Relaxed surfaces of NdNi2Si2 (I4/mmm)

Miller indices refer to the conventional cell with roughly a = 4.0 Å, c = 9.6 Å. A slab's termination, or an adsorbate's site, needn't be the most stable one. Unless it was free, the lattice is the bulk crystal's, which may come from another functional.

A (001) slab (2 Nd, 4 Ni and 4 Si atoms), relaxed in RPBE with the first 6 atoms held:
10
Lattice="4.0895 0 0 0 4.0895 0 0 0 23.9455" pbc="T T F"
Nd 0 0 6.721
Si 2.045 2.045 7.747
Ni 2.045 0 8.933
Ni 0 2.045 8.933
Si 0 0 10.09
Nd 2.045 2.045 11.355
Si 0 0 12.661
Ni 2.045 0 13.814
Ni 0 2.045 13.814
Si 2.045 2.045 14.797

A (001) slab with N added as an adsorbate (1 N, 4 Nd, 8 Ni and 8 Si atoms), relaxed in RPBE with the first 12 atoms held:
21
Lattice="4.0895 4.0895 0 -4.0895 4.0895 0 0 0 23.9455" pbc="T T F"
Si -2.045 2.045 6.674
Si 2.045 2.045 6.674
Ni 0 2.045 7.656
Ni -2.045 4.09 7.656
Ni 2.045 4.09 7.656
Ni 0 6.134 7.656
Si 0 0 8.826
Si 0 4.09 8.826
Nd -2.045 2.045 10.09
Nd 2.045 2.045 10.09
Si 0 0 11.355
Si 0 4.09 11.355
Ni -2.047 4.062 12.538
Ni 2.042 4.117 12.538
Ni 0.086 6.134 12.478
Ni 0.01 2.045 12.561
Si 2.038 2.045 13.651
Si -1.998 2.045 13.801
Nd -0.08 4.219 14.871
Nd -0.08 8.05 14.871
N -1.535 6.134 15.336

A (001) slab with N added as an adsorbate (1 N, 4 Nd, 8 Ni and 8 Si atoms), relaxed in RPBE with the first 12 atoms held:
21
Lattice="4.0895 4.0895 0 -4.0895 4.0895 0 0 0 23.9455" pbc="T T F"
Si -2.045 2.045 6.674
Si 2.045 2.045 6.674
Ni 0 2.045 7.656
Ni -2.045 4.09 7.656
Ni 2.045 4.09 7.656
Ni 0 6.134 7.656
Si 0 0 8.826
Si 0 4.09 8.826
Nd -2.045 2.045 10.09
Nd 2.045 2.045 10.09
Si 0 0 11.355
Si 0 4.09 11.355
Ni 0.052 2.049 12.507
Ni 2.041 4.037 12.507
Ni -2.043 4.099 12.552
Ni -0.009 6.133 12.552
Si -2.056 2.056 13.66
Si -2.022 6.112 13.807
Nd -0.112 0.112 14.888
Nd 0.033 4.056 14.853
N -1.801 1.801 15.369

A (001) slab with N added as an adsorbate (1 N, 4 Nd, 8 Ni and 8 Si atoms), relaxed in RPBE with the first 12 atoms held:
21
Lattice="4.0895 4.0895 0 -4.0895 4.0895 0 0 0 23.9455" pbc="T T F"
Si -2.045 2.045 6.674
Si 2.045 2.045 6.674
Ni 0 2.045 7.656
Ni -2.045 4.09 7.656
Ni 2.045 4.09 7.656
Ni 0 6.134 7.656
Si 0 0 8.826
Si 0 4.09 8.826
Nd -2.045 2.045 10.09
Nd 2.045 2.045 10.09
Si 0 0 11.355
Si 0 4.09 11.355
Ni 0.031 2.045 12.53
Ni -2.045 4.121 12.53
Ni 2.045 4.058 12.53
Ni -0.031 6.134 12.53
Si -2.045 2.045 13.66
Si 2.045 2.045 13.817
Nd 0 0 14.87
Nd 0 4.09 14.87
N -2.045 2.045 15.393
